Relaxed crystal structures

InGeO3 (P-31m), relaxed in r2SCAN:
{"group": "P-31m", "cell": {"a": 5.316, "c": 5.959}, "sites": [["In", "2c", "1/3", "2/3", 0], ["Ge", "2e", 0, 0, 0.2967], ["O", "6k", 0.317, 0, 0.1973]]}

GeMoO2 (R-3m), relaxed in r2SCAN:
{"group": "R-3m", "cell": {"a": 2.8, "c": 20.765}, "sites": [["Ge", "3a", 0, 0, 0], ["Mo", "3b", 0, 0, 0.5], ["O", "6c", 0, 0, 0.1019]]}
